Relaxed surfaces of LaAgPtSn2 (P4/nmm)

Miller indices refer to the conventional cell with roughly a = 4.6 Å, c = 11.1 Å. A slab's termination, or an adsorbate's site, needn't be the most stable one. Unless it was free, the lattice is the bulk crystal's, which may come from another functional.

A (112) slab with C added as an adsorbate (6 Ag, 1 C, 6 La, 6 Pt and 12 Sn atoms), relaxed in RPBE with the first 18 atoms held:
31
Lattice="6.5848 0 0 0 13.153 0 0 0 22.7778" pbc="T T F"
Sn 0 12.255 6.421
Sn 1.774 3.125 7.062
Sn 4.811 3.125 7.062
Pt 0 5.161 7.082
Ag 1.524 10.048 7.276
Ag 5.061 10.048 7.276
La 3.292 0.016 7.535
La 3.292 6.267 7.636
Sn 0 7.703 7.738
Pt 0 1.225 7.997
Sn 3.292 10.376 9.392
Pt 3.292 3.731 9.483
La 0 4.835 9.913
Sn 1.633 1.632 10.139
Sn 4.951 1.632 10.139
Ag 1.538 8.208 10.139
Ag 5.047 8.208 10.139
La 0 11.582 10.364
Pt 3.309 12.685 10.794
Sn 3.279 6.076 10.853
Pt 0.067 2.261 12.28
Sn 0.003 8.782 12.543
C 5.74 4.138 12.59
La 3.294 10.25 12.648
La 3.499 3.292 12.713
Ag 5.284 6.363 12.828
Ag 1.72 6.629 13.042
Sn 1.744 0.228 13.196
Sn 4.867 0.241 13.183
Pt 6.564 11.315 13.194
Sn 0.511 4.334 14.266

A (112) slab with C added as an adsorbate (6 Ag, 1 C, 6 La, 6 Pt and 12 Sn atoms), relaxed in RPBE with the first 18 atoms held:
31
Lattice="6.5848 0 0 0 13.153 0 0 0 22.7778" pbc="T T F"
Sn 0 12.255 6.421
Sn 1.774 3.125 7.062
Sn 4.811 3.125 7.062
Pt 0 5.161 7.082
Ag 1.524 10.048 7.276
Ag 5.061 10.048 7.276
La 3.292 0.016 7.535
La 3.292 6.267 7.636
Sn 0 7.703 7.738
Pt 0 1.225 7.997
Sn 3.292 10.376 9.392
Pt 3.292 3.731 9.483
La 0 4.835 9.913
Sn 1.633 1.632 10.139
Sn 4.951 1.632 10.139
Ag 1.538 8.208 10.139
Ag 5.047 8.208 10.139
La 0 11.582 10.364
Pt 3.254 12.682 10.85
Sn 3.286 6.07 10.916
Pt 6.549 2.164 12.24
Sn 0.085 8.74 12.534
La 3.36 10.223 12.633
La 3.465 3.317 12.845
Ag 5.192 6.374 12.935
Ag 1.497 6.257 13.078
Sn 4.876 0.175 13.181
Pt 0.026 11.289 13.198
Sn 1.854 0.14 13.515
C 1.465 2.382 13.625
Sn 0.134 4.031 14.369

A (112) slab (6 Ag, 6 La, 6 Pt and 12 Sn atoms), relaxed in RPBE with the first 18 atoms held:
30
Lattice="6.5848 0 0 0 13.153 0 0 0 22.7778" pbc="T T F"
Sn 0 12.255 6.421
Sn 1.774 3.125 7.062
Sn 4.811 3.125 7.062
Pt 0 5.161 7.082
Ag 1.524 10.048 7.276
Ag 5.061 10.048 7.276
La 3.292 0.016 7.535
La 3.292 6.267 7.636
Sn 0 7.703 7.738
Pt 0 1.225 7.997
Sn 3.292 10.376 9.392
Pt 3.292 3.731 9.483
La 0 4.835 9.913
Sn 1.633 1.632 10.139
Sn 4.951 1.632 10.139
Ag 1.538 8.208 10.139
Ag 5.047 8.208 10.139
La 0 11.582 10.364
Pt 3.294 12.682 10.802
Sn 3.295 6.038 10.899
Pt 0 2.041 12.276
Sn 0 8.709 12.519
La 3.292 10.173 12.648
La 3.306 3.243 12.753
Ag 5.092 6.345 13.004
Ag 1.513 6.364 13.006
Sn 1.776 0.145 13.224
Sn 4.815 0.142 13.233
Pt 0.004 11.254 13.192
Sn 0.023 4.138 13.884

A (112) slab with CH3 added as an adsorbate (6 Ag, 1 C, 3 H, 6 La, 6 Pt and 12 Sn atoms), relaxed in RPBE with the first 18 atoms held:
34
Lattice="6.5848 0 0 0 13.153 0 0 0 22.7778" pbc="T T F"
Sn 0 12.255 6.421
Sn 1.774 3.125 7.062
Sn 4.811 3.125 7.062
Pt 0 5.161 7.082
Ag 1.524 10.048 7.276
Ag 5.061 10.048 7.276
La 3.292 0.016 7.535
La 3.292 6.267 7.636
Sn 0 7.703 7.738
Pt 0 1.225 7.997
Sn 3.292 10.376 9.392
Pt 3.292 3.731 9.483
La 0 4.835 9.913
Sn 1.633 1.632 10.139
Sn 4.951 1.632 10.139
Ag 1.538 8.208 10.139
Ag 5.047 8.208 10.139
La 0 11.582 10.364
Pt 3.292 12.682 10.801
Sn 3.291 6.065 10.877
Pt 0.001 2.034 12.279
Sn 0.004 8.736 12.532
La 3.296 10.163 12.635
La 3.291 3.251 12.679
Ag 1.519 6.391 12.99
Ag 5.072 6.391 12.981
Sn 1.772 0.158 13.221
Sn 4.807 0.167 13.225
Pt 6.574 11.276 13.196
Sn 0.002 4.182 13.844
C 6.557 3.908 16.062
H 0.831 3.295 16.364
H 5.631 3.396 16.355
H 0.024 4.89 16.547
